Relaxed structures from a DFT study of N2H4 adsorbed on Ru(0001) precovered with 0.6 cymene per nm²

They can include metastable forms and reference structures, such as a clean host or a free molecule. Learned potentials proposed many of the starting structures, and made any amorphous part.

A slab (C10H18N2Ru100), relaxed in rev-vdW-DF2 with the first 50 atoms held:
130
Lattice="13.5531 0 0 -6.7765 11.7373 0 0 0 25" pbc="T T F"
Ru 0 1.565 6
Ru 2.711 1.565 6
Ru 5.421 1.565 6
Ru 8.132 1.565 6
Ru 10.842 1.565 6
Ru -1.355 3.912 6
Ru 1.355 3.912 6
Ru 4.066 3.912 6
Ru 6.777 3.912 6
Ru 9.487 3.912 6
Ru -2.711 6.26 6
Ru 0 6.26 6
Ru 2.711 6.26 6
Ru 5.421 6.26 6
Ru 8.132 6.26 6
Ru -4.066 8.607 6
Ru -1.355 8.607 6
Ru 1.355 8.607 6
Ru 4.066 8.607 6
Ru 6.776 8.607 6
Ru -5.421 10.955 6
Ru -2.711 10.955 6
Ru 0 10.955 6
Ru 2.711 10.955 6
Ru 5.421 10.955 6
Ru 1.355 0.782 8.138
Ru 4.066 0.782 8.138
Ru 6.777 0.782 8.138
Ru 9.487 0.782 8.138
Ru 12.198 0.782 8.138
Ru 0 3.13 8.138
Ru 2.711 3.13 8.138
Ru 5.421 3.13 8.138
Ru 8.132 3.13 8.138
Ru 10.843 3.13 8.138
Ru -1.355 5.477 8.138
Ru 1.355 5.477 8.138
Ru 4.066 5.477 8.138
Ru 6.777 5.477 8.138
Ru 9.487 5.477 8.138
Ru -2.711 7.825 8.138
Ru 0 7.825 8.138
Ru 2.711 7.825 8.138
Ru 5.421 7.825 8.138
Ru 8.132 7.825 8.138
Ru -4.066 10.172 8.138
Ru -1.355 10.172 8.138
Ru 1.355 10.172 8.138
Ru 4.066 10.172 8.138
Ru 6.777 10.172 8.138
Ru 0.001 1.563 10.277
Ru 2.713 1.564 10.285
Ru 5.426 1.567 10.279
Ru 8.13 1.564 10.252
Ru 10.845 1.564 10.273
Ru -1.347 3.915 10.274
Ru 1.363 3.904 10.279
Ru 4.064 3.913 10.279
Ru 6.776 3.909 10.281
Ru 9.487 3.91 10.271
Ru -2.712 6.267 10.268
Ru -0.003 6.258 10.26
Ru 2.714 6.261 10.27
Ru 5.422 6.261 10.278
Ru 8.127 6.264 10.263
Ru -4.07 8.607 10.272
Ru -1.358 8.609 10.284
Ru 1.353 8.611 10.283
Ru 4.071 8.612 10.276
Ru 6.781 8.611 10.272
Ru -5.423 10.953 10.272
Ru -2.712 10.957 10.271
Ru 0.002 10.958 10.275
Ru 2.705 10.96 10.287
Ru 5.425 10.958 10.264
Ru 1.351 0.782 12.345
Ru 4.022 0.77 12.337
Ru 12.231 0.772 12.334
Ru -0.001 3.106 12.333
Ru 2.72 3.116 12.342
Ru 10.896 3.155 12.329
Ru -1.409 5.465 12.311
Ru 4.087 5.481 12.338
Ru 6.767 5.518 12.332
Ru 9.489 5.51 12.328
Ru -2.734 7.815 12.334
Ru 5.426 7.825 12.343
Ru 8.139 7.82 12.343
Ru 2.767 7.861 12.317
Ru -4.079 10.169 12.336
Ru -1.399 10.152 12.331
Ru 4.092 10.153 12.335
Ru 6.775 10.174 12.343
Ru 6.733 0.738 12.447
Ru 9.512 0.777 12.383
Ru 5.379 3.157 12.363
Ru 8.141 3.161 12.367
Ru 1.359 5.483 12.369
Ru 0.002 7.803 12.383
Ru 1.368 10.143 12.351
C 6.756 2.283 14.35
C 7.855 0.103 14.457
C 8.034 2.96 14.52
N 0.961 5.935 14.474
N 0.425 7.308 14.489
C 9.159 0.748 14.55
C 6.625 0.851 14.579
H 5.861 2.893 14.588
H -1.293 10.032 14.582
C 9.23 2.173 14.656
H 0.199 5.294 14.739
H 1.056 10.775 14.731
H 4.504 0.665 14.819
H 1.195 7.936 14.761
H 8.03 3.967 14.947
H 9.98 0.163 14.975
H 10.601 3.829 14.997
H 1.745 5.841 15.134
H 11.343 2.21 15.163
H -0.35 7.386 15.163
C 10.425 2.792 15.33
C 5.421 0.354 15.373
C -1.403 10.579 15.547
H -2.37 10.267 15.969
H -0.599 10.23 16.218
H 10.229 2.823 16.419
H 5.314 2.126 16.669
C 5.381 1.032 16.754
H 4.508 0.682 17.325
H 6.289 0.789 17.329

A slab (C10H18N2Ru100), relaxed in rev-vdW-DF2 with the first 50 atoms held:
130
Lattice="13.5531 0 0 -6.7765 11.7373 0 0 0 25" pbc="T T F"
Ru 0 1.565 6
Ru 2.711 1.565 6
Ru 5.421 1.565 6
Ru 8.132 1.565 6
Ru 10.842 1.565 6
Ru -1.355 3.912 6
Ru 1.355 3.912 6
Ru 4.066 3.912 6
Ru 6.777 3.912 6
Ru 9.487 3.912 6
Ru -2.711 6.26 6
Ru 0 6.26 6
Ru 2.711 6.26 6
Ru 5.421 6.26 6
Ru 8.132 6.26 6
Ru -4.066 8.607 6
Ru -1.355 8.607 6
Ru 1.355 8.607 6
Ru 4.066 8.607 6
Ru 6.776 8.607 6
Ru -5.421 10.955 6
Ru -2.711 10.955 6
Ru 0 10.955 6
Ru 2.711 10.955 6
Ru 5.421 10.955 6
Ru 1.355 0.782 8.138
Ru 4.066 0.782 8.138
Ru 6.777 0.782 8.138
Ru 9.487 0.782 8.138
Ru 12.198 0.782 8.138
Ru 0 3.13 8.138
Ru 2.711 3.13 8.138
Ru 5.421 3.13 8.138
Ru 8.132 3.13 8.138
Ru 10.843 3.13 8.138
Ru -1.355 5.477 8.138
Ru 1.355 5.477 8.138
Ru 4.066 5.477 8.138
Ru 6.777 5.477 8.138
Ru 9.487 5.477 8.138
Ru -2.711 7.825 8.138
Ru 0 7.825 8.138
Ru 2.711 7.825 8.138
Ru 5.421 7.825 8.138
Ru 8.132 7.825 8.138
Ru -4.066 10.172 8.138
Ru -1.355 10.172 8.138
Ru 1.355 10.172 8.138
Ru 4.066 10.172 8.138
Ru 6.777 10.172 8.138
Ru 5.422 1.567 10.25
Ru 0 1.564 10.278
Ru 2.713 1.571 10.282
Ru 8.132 1.565 10.279
Ru 10.841 1.56 10.271
Ru -1.352 3.912 10.27
Ru 1.361 3.91 10.29
Ru 4.063 3.91 10.273
Ru 6.777 3.914 10.28
Ru 9.488 3.912 10.283
Ru -2.712 6.264 10.268
Ru -0.003 6.257 10.261
Ru 2.713 6.261 10.271
Ru 5.422 6.261 10.271
Ru 8.126 6.262 10.271
Ru -4.068 8.609 10.279
Ru -1.355 8.614 10.29
Ru 1.355 8.611 10.274
Ru 4.072 8.612 10.273
Ru 6.778 8.613 10.271
Ru -5.424 10.955 10.264
Ru -2.704 10.956 10.281
Ru -0.005 10.955 10.273
Ru 2.711 10.956 10.27
Ru 5.426 10.954 10.271
Ru 9.527 0.75 12.329
Ru 1.316 0.774 12.332
Ru 12.197 0.79 12.342
Ru -0.005 3.108 12.337
Ru 10.871 3.129 12.338
Ru -1.409 5.454 12.314
Ru 4.072 5.518 12.332
Ru 6.766 5.527 12.329
Ru 9.497 5.498 12.336
Ru -2.732 7.829 12.336
Ru 5.429 7.825 12.344
Ru 8.14 7.819 12.342
Ru 2.768 7.856 12.318
Ru -4.097 10.145 12.33
Ru 1.395 10.16 12.333
Ru 4.069 10.175 12.344
Ru 6.774 10.169 12.34
Ru 4.029 0.759 12.404
Ru 6.811 0.76 12.369
Ru 2.675 3.146 12.357
Ru 5.42 3.169 12.37
Ru 8.173 3.151 12.365
Ru 1.359 5.49 12.375
Ru 0.009 7.816 12.378
Ru -1.36 10.134 12.358
H 8.552 3.379 14.2
C 5.34 0.115 14.418
C 4.134 2.238 14.417
C 4.074 0.799 14.549
C 6.607 0.814 14.531
C 5.383 2.968 14.531
N 0.937 5.955 14.484
N 0.404 7.328 14.485
C 6.634 2.254 14.609
H 3.22 2.792 14.691
H 0.168 5.317 14.739
H -1.427 10.783 14.691
H 1.165 7.962 14.768
H 7.445 0.246 14.934
H 5.325 3.978 14.934
H 1.972 0.627 15.045
C 7.893 2.97 15.071
H -0.387 7.411 15.14
H -3.922 10.818 15.05
H 9.237 1.236 15.177
H 1.707 5.865 15.16
C 2.938 0.154 15.296
H 7.078 5.002 15.256
C 8.885 2.067 15.809
C 7.618 4.254 15.859
H 9.774 2.652 16.086
H 8.573 4.713 16.152
H 3.093 0.247 16.388
H 8.434 1.656 16.727
H 7.036 4.038 16.77

A slab (C10H18N2Ru100), relaxed in rev-vdW-DF2 with the first 50 atoms held:
130
Lattice="13.5531 0 0 -6.7765 11.7373 0 0 0 25" pbc="T T F"
Ru 0 1.565 6
Ru 2.711 1.565 6
Ru 5.421 1.565 6
Ru 8.132 1.565 6
Ru 10.842 1.565 6
Ru -1.355 3.912 6
Ru 1.355 3.912 6
Ru 4.066 3.912 6
Ru 6.777 3.912 6
Ru 9.487 3.912 6
Ru -2.711 6.26 6
Ru 0 6.26 6
Ru 2.711 6.26 6
Ru 5.421 6.26 6
Ru 8.132 6.26 6
Ru -4.066 8.607 6
Ru -1.355 8.607 6
Ru 1.355 8.607 6
Ru 4.066 8.607 6
Ru 6.776 8.607 6
Ru -5.421 10.955 6
Ru -2.711 10.955 6
Ru 0 10.955 6
Ru 2.711 10.955 6
Ru 5.421 10.955 6
Ru 1.355 0.782 8.138
Ru 4.066 0.782 8.138
Ru 6.777 0.782 8.138
Ru 9.487 0.782 8.138
Ru 12.198 0.782 8.138
Ru 0 3.13 8.138
Ru 2.711 3.13 8.138
Ru 5.421 3.13 8.138
Ru 8.132 3.13 8.138
Ru 10.843 3.13 8.138
Ru -1.355 5.477 8.138
Ru 1.355 5.477 8.138
Ru 4.066 5.477 8.138
Ru 6.777 5.477 8.138
Ru 9.487 5.477 8.138
Ru -2.711 7.825 8.138
Ru 0 7.825 8.138
Ru 2.711 7.825 8.138
Ru 5.421 7.825 8.138
Ru 8.132 7.825 8.138
Ru -4.066 10.172 8.138
Ru -1.355 10.172 8.138
Ru 1.355 10.172 8.138
Ru 4.066 10.172 8.138
Ru 6.777 10.172 8.138
Ru -1.359 3.914 10.25
Ru -0.003 1.568 10.277
Ru 2.709 1.565 10.257
Ru 5.42 1.563 10.274
Ru 8.129 1.569 10.267
Ru 10.844 1.567 10.275
Ru 1.353 3.917 10.277
Ru 4.065 3.912 10.278
Ru 6.776 3.912 10.272
Ru 9.484 3.91 10.278
Ru -2.709 6.263 10.281
Ru 0.002 6.255 10.277
Ru 2.711 6.262 10.286
Ru 5.417 6.258 10.277
Ru 8.126 6.264 10.287
Ru -4.067 8.609 10.273
Ru -1.362 8.61 10.26
Ru 1.357 8.609 10.276
Ru 4.062 8.608 10.274
Ru 6.778 8.611 10.267
Ru -5.419 10.957 10.279
Ru -2.708 10.956 10.27
Ru -0.001 10.956 10.274
Ru 2.708 10.956 10.275
Ru 5.42 10.955 10.286
Ru 1.376 0.774 12.322
Ru 4.077 0.799 12.328
Ru 6.779 0.784 12.342
Ru 9.457 0.756 12.332
Ru 2.751 3.114 12.332
Ru 5.423 3.13 12.344
Ru 8.09 3.106 12.33
Ru 4.067 5.471 12.342
Ru 6.754 5.48 12.336
Ru 2.704 7.826 12.341
Ru 5.425 7.827 12.341
Ru 8.108 7.829 12.33
Ru -2.693 7.856 12.323
Ru 0.003 7.862 12.332
Ru -1.332 10.165 12.33
Ru 1.352 10.172 12.342
Ru 4.065 10.178 12.34
Ru 6.757 10.175 12.332
Ru 12.202 0.735 12.354
Ru 0.043 3.107 12.41
Ru 10.809 3.107 12.366
Ru -1.353 5.515 12.367
Ru 1.4 5.5 12.356
Ru 9.445 5.503 12.363
Ru -4.06 10.176 12.408
H 9.078 5.721 14.21
C -1.284 2.446 14.41
C -0.065 4.564 14.413
C 11.006 3.151 14.529
C -1.312 5.299 14.528
C -0.016 3.127 14.551
C -2.565 4.589 14.612
N -4.088 10.219 14.591
H 12.25 1.377 14.685
H 0.848 5.118 14.693
H 3.44 0.295 14.942
H 10.168 2.585 14.934
H -1.241 6.305 14.94
H -3.92 9.266 14.934
H -5.046 10.453 14.881
H -2.247 10.84 15.034
H 1.17 1.404 15.079
H 2.076 2.941 15.082
C 9.733 5.307 15.08
H 8.377 3.584 15.184
C 1.103 2.479 15.322
H -2.956 7.307 15.275
N -3.197 11.093 15.353
C 8.738 4.409 15.819
C -3.533 6.584 15.875
H 7.854 4.998 16.104
H 9.068 7.058 16.158
H 0.93 2.577 16.409
H 9.19 3.988 16.731
H -2.968 6.361 16.794

A slab (C10H18N2Ru100), relaxed in rev-vdW-DF2 with the first 50 atoms held:
130
Lattice="13.5531 0 0 -6.7765 11.7373 0 0 0 25" pbc="T T F"
Ru 0 1.565 6
Ru 2.711 1.565 6
Ru 5.421 1.565 6
Ru 8.132 1.565 6
Ru 10.842 1.565 6
Ru -1.355 3.912 6
Ru 1.355 3.912 6
Ru 4.066 3.912 6
Ru 6.777 3.912 6
Ru 9.487 3.912 6
Ru -2.711 6.26 6
Ru 0 6.26 6
Ru 2.711 6.26 6
Ru 5.421 6.26 6
Ru 8.132 6.26 6
Ru -4.066 8.607 6
Ru -1.355 8.607 6
Ru 1.355 8.607 6
Ru 4.066 8.607 6
Ru 6.776 8.607 6
Ru -5.421 10.955 6
Ru -2.711 10.955 6
Ru 0 10.955 6
Ru 2.711 10.955 6
Ru 5.421 10.955 6
Ru 1.355 0.782 8.138
Ru 4.066 0.782 8.138
Ru 6.777 0.782 8.138
Ru 9.487 0.782 8.138
Ru 12.198 0.782 8.138
Ru 0 3.13 8.138
Ru 2.711 3.13 8.138
Ru 5.421 3.13 8.138
Ru 8.132 3.13 8.138
Ru 10.843 3.13 8.138
Ru -1.355 5.477 8.138
Ru 1.355 5.477 8.138
Ru 4.066 5.477 8.138
Ru 6.777 5.477 8.138
Ru 9.487 5.477 8.138
Ru -2.711 7.825 8.138
Ru 0 7.825 8.138
Ru 2.711 7.825 8.138
Ru 5.421 7.825 8.138
Ru 8.132 7.825 8.138
Ru -4.066 10.172 8.138
Ru -1.355 10.172 8.138
Ru 1.355 10.172 8.138
Ru 4.066 10.172 8.138
Ru 6.777 10.172 8.138
Ru 5.418 1.566 10.25
Ru -0.005 1.564 10.265
Ru 2.712 1.561 10.277
Ru 8.131 1.566 10.273
Ru 10.837 1.559 10.284
Ru -1.352 3.908 10.261
Ru 1.347 3.919 10.277
Ru 4.069 3.917 10.277
Ru 6.776 3.906 10.281
Ru 9.486 3.909 10.284
Ru -2.714 6.263 10.268
Ru 0.003 6.271 10.279
Ru 2.712 6.26 10.273
Ru 5.413 6.264 10.266
Ru 8.125 6.263 10.274
Ru -4.068 8.609 10.279
Ru -1.355 8.608 10.281
Ru 1.355 8.611 10.283
Ru 4.069 8.608 10.272
Ru 6.77 8.611 10.273
Ru -5.424 10.954 10.266
Ru -2.707 10.957 10.277
Ru -0.005 10.957 10.277
Ru 2.709 10.958 10.269
Ru 5.423 10.952 10.274
Ru 1.316 0.763 12.33
Ru 9.526 0.76 12.332
Ru 12.21 0.767 12.34
Ru 0.024 3.092 12.31
Ru 1.366 5.498 12.331
Ru 4.061 5.521 12.332
Ru 6.781 5.513 12.332
Ru 9.425 5.508 12.315
Ru -2.725 7.843 12.338
Ru 0.01 7.84 12.342
Ru 2.711 7.822 12.344
Ru 5.419 7.824 12.342
Ru 8.131 7.828 12.341
Ru -4.095 10.145 12.332
Ru 1.389 10.144 12.33
Ru 4.07 10.169 12.34
Ru 6.778 10.179 12.344
Ru 4.036 0.762 12.368
Ru 6.823 0.759 12.414
Ru 10.855 3.136 12.384
Ru 2.666 3.159 12.355
Ru 5.424 3.166 12.368
Ru 8.159 3.151 12.357
Ru -1.364 5.474 12.368
Ru -1.355 10.122 12.36
H 2.341 3.336 14.245
C 5.496 0.083 14.401
C 6.756 2.174 14.414
C 4.248 0.815 14.529
C 5.525 2.937 14.533
N 11.086 3.745 14.488
N -1.566 4.913 14.473
C 6.779 0.736 14.552
C 4.263 2.254 14.627
H 7.68 2.71 14.69
H -1.32 10.749 14.672
H 10.156 4.075 14.782
H -0.627 4.594 14.752
H 3.401 0.264 14.937
H 5.617 3.943 14.942
H 1.175 10.721 15.049
H 8.871 0.505 15.059
C 3.029 2.998 15.112
H 11.432 3.03 15.145
H -1.898 5.639 15.122
H 3.87 5.027 15.165
C 7.892 0.056 15.303
H 1.664 1.294 15.355
C 3.338 4.318 15.822
C 2.08 2.128 15.941
H 2.398 4.807 16.114
H 1.229 2.739 16.28
H 7.729 0.144 16.394
H 3.94 4.148 16.729
H 2.589 1.725 16.831
